Relaxed structures: Im-3m V(110) on I4/mmm Dy2O2Te(101)

12 cells of V(110) on 3 of Dy2O2Te(101), with [3-3-1] along [1-1-1]; the film is strained by +4.9% and −4.0% in the plane and −0.8% along its normal. The learned potential PET-MAD placed the film on the substrate, for up to three pairs of terminations. DFT then relaxed up to 6 Å on each side of the interface, with the rest of the substrate held and the rest of the film rigid, and the same atoms of each slab alone.

The interface (Dy36O36Te18V72), relaxed in r2SCAN+rVV10:
162
Lattice="1.9493 6.4844 0 -11.6956 0 0 0 0 48" pbc="T T F"
Dy -7.796 1.57 7.332
Dy -3.898 1.57 7.332
Dy 0.001 1.57 7.332
O -9.746 2.534 7.334
O -5.848 2.534 7.334
O -1.949 2.534 7.334
Te -7.799 5.728 8.308
Te -3.901 5.728 8.308
Te -0.002 5.728 8.308
O -7.797 2.271 9.307
O -3.898 2.271 9.307
O 0 2.271 9.307
Dy -9.746 3.317 9.501
Dy -5.848 3.317 9.501
Dy -1.95 3.317 9.501
Dy -7.797 0.646 10.849
Dy -3.898 0.646 10.849
Dy 0 0.646 10.849
O -9.746 1.734 11.121
O -5.847 1.734 11.121
O -1.949 1.734 11.121
Te -7.797 4.688 12.056
Te -3.898 4.688 12.056
Te 0 4.688 12.056
O -7.797 1.153 12.985
O -3.898 1.153 12.985
O 0 1.153 12.985
Dy -9.746 2.188 13.312
Dy -5.848 2.188 13.312
Dy -1.949 2.188 13.312
Dy -9.746 6.016 14.518
Dy -5.848 6.016 14.518
Dy -1.949 6.016 14.518
O -9.746 0.567 14.844
O -5.848 0.567 14.844
O -1.949 0.567 14.844
Te -7.797 3.516 15.774
Te -3.898 3.516 15.774
Te 0 3.516 15.774
O -9.746 6.465 16.703
O -5.848 6.465 16.703
O -1.949 6.465 16.703
Dy -9.746 1.016 17.03
Dy -5.848 1.016 17.03
Dy -1.949 1.016 17.03
Dy -9.746 4.844 18.236
Dy -5.848 4.844 18.236
Dy -1.949 4.844 18.236
O -7.797 5.879 18.563
O -3.898 5.879 18.563
O 0 5.879 18.563
Te -7.797 2.344 19.492
Te -3.898 2.344 19.492
Te 0 2.344 19.492
O -9.746 5.293 20.422
O -5.848 5.293 20.422
O -1.949 5.293 20.422
Dy -7.797 6.328 20.748
Dy -3.899 6.328 20.748
Dy 0 6.328 20.748
Dy -9.746 3.672 21.954
Dy -5.848 3.672 21.954
Dy -1.949 3.672 21.954
O -7.797 4.707 22.281
O -3.898 4.707 22.281
O 0 4.707 22.281
Te -7.872 1.22 23.142
Te -3.914 1.185 23.182
Te -0.033 1.12 23.567
O -5.86 4.118 24.142
O -9.751 4.152 24.142
O -1.928 4.13 24.164
Dy -7.757 5.175 24.431
Dy -3.903 5.221 24.426
Dy -0.034 5.186 24.439
Dy -9.727 2.537 25.624
Dy -5.831 2.575 25.798
Dy -1.953 2.632 25.873
O -3.896 3.641 25.934
O -7.876 3.616 26.05
O 0.116 3.639 26.085
Te -7.83 0.184 26.756
Te -3.825 0.256 26.925
O -5.738 3.181 27.933
O -2.052 3.314 27.985
Dy -3.933 4.549 27.986
Te -11.484 0.536 28.067
Dy -7.623 4.437 28.123
Dy -0.125 4.534 28.115
O -9.679 3.585 29.012
V -5.659 2.519 29.795
V -2.283 2.825 29.909
V -4.207 0.576 30.053
V -7.157 0.403 30.232
V -9.888 0.421 30.45
V -1.29 0.727 30.372
V -8.428 2.659 30.381
V 0.574 2.788 30.357
V -9.698 5.018 30.443
V -3.76 4.731 30.697
V -0.87 5.029 30.723
V -6.593 4.648 30.774
V -4.066 2.718 32.228
V -5.588 0.615 32.281
V -11.47 0.643 32.419
V -8.522 0.56 32.432
V -2.713 0.724 32.38
V -6.883 2.643 32.4
V -9.836 2.713 32.415
V -1.092 2.787 32.372
V -8.225 4.886 32.482
V -2.362 4.971 32.547
V 0.571 4.983 32.473
V -5.247 4.944 32.627
V -10.021 0.612 34.539
V -7.077 0.637 34.492
V -4.155 0.666 34.479
V -1.239 0.658 34.522
V -5.456 2.744 34.485
V -8.389 2.755 34.527
V -2.551 2.759 34.467
V 0.37 2.76 34.514
V -9.704 4.93 34.507
V -0.91 4.954 34.533
V -6.776 4.91 34.569
V -3.811 4.938 34.564
V -11.475 0.614 36.593
V -8.552 0.614 36.593
V -5.628 0.614 36.593
V -2.704 0.614 36.593
V -9.851 2.775 36.593
V -6.927 2.775 36.593
V -4.003 2.775 36.593
V -1.079 2.775 36.593
V -8.227 4.936 36.593
V -5.303 4.936 36.593
V -2.379 4.936 36.593
V 0.545 4.936 36.593
V -10.019 0.611 38.707
V -7.096 0.611 38.707
V -4.172 0.611 38.707
V -1.248 0.611 38.707
V -8.395 2.772 38.707
V -5.471 2.772 38.707
V -2.547 2.772 38.707
V 0.377 2.772 38.707
V -9.695 4.934 38.707
V -6.771 4.934 38.707
V -3.847 4.934 38.707
V -0.923 4.934 38.707
V -11.488 0.608 40.665
V -8.564 0.608 40.665
V -5.64 0.608 40.665
V -2.716 0.608 40.665
V -9.863 2.769 40.665
V -6.94 2.769 40.665
V -4.016 2.769 40.665
V -1.092 2.769 40.665
V -8.239 4.931 40.665
V -5.315 4.931 40.665
V -2.391 4.931 40.665
V 0.533 4.931 40.665

The strained slab of Im-3m V(110) alone (V72), relaxed in r2SCAN+rVV10:
72
Lattice="1.9493 6.4844 0 -11.6956 0 0 0 0 24" pbc="T T F"
V -10.011 0.585 6.893
V -7.088 0.585 6.893
V -4.164 0.585 6.893
V -1.24 0.585 6.893
V -8.387 2.746 6.893
V -5.463 2.746 6.893
V -2.539 2.746 6.893
V 0.385 2.746 6.893
V -9.687 4.908 6.893
V -6.763 4.908 6.893
V -3.839 4.908 6.893
V -0.915 4.908 6.893
V -11.467 0.589 8.85
V -8.544 0.589 8.85
V -5.62 0.589 8.85
V -2.696 0.589 8.85
V -9.843 2.75 8.85
V -6.919 2.75 8.85
V -3.995 2.75 8.85
V -1.071 2.75 8.85
V -8.219 4.912 8.85
V -5.295 4.912 8.85
V -2.371 4.912 8.85
V 0.553 4.912 8.85
V -10.001 0.591 10.964
V -7.077 0.591 10.964
V -4.154 0.591 10.964
V -1.23 0.591 10.964
V -8.377 2.752 10.964
V -5.453 2.752 10.964
V -2.529 2.752 10.964
V 0.395 2.752 10.964
V -9.676 4.914 10.964
V -6.753 4.914 10.964
V -3.829 4.914 10.964
V -0.905 4.914 10.964
V -11.464 0.592 13.035
V -8.54 0.592 13.035
V -5.617 0.592 13.035
V -2.693 0.592 13.035
V -9.84 2.753 13.035
V -6.916 2.753 13.035
V -3.992 2.753 13.035
V -1.068 2.753 13.035
V -8.216 4.915 13.035
V -5.292 4.915 13.035
V -2.368 4.915 13.035
V 0.556 4.915 13.035
V -10.008 0.59 15.149
V -7.084 0.59 15.149
V -4.161 0.59 15.149
V -1.237 0.59 15.149
V -8.384 2.751 15.149
V -5.46 2.751 15.149
V -2.536 2.751 15.149
V 0.388 2.751 15.149
V -9.684 4.912 15.149
V -6.76 4.912 15.149
V -3.836 4.912 15.149
V -0.912 4.912 15.149
V -11.477 0.586 17.107
V -8.553 0.586 17.107
V -5.629 0.586 17.107
V -2.705 0.586 17.107
V -9.852 2.748 17.107
V -6.928 2.748 17.107
V -4.005 2.748 17.107
V -1.081 2.748 17.107
V -8.228 4.909 17.107
V -5.304 4.909 17.107
V -2.38 4.909 17.107
V 0.544 4.909 17.107
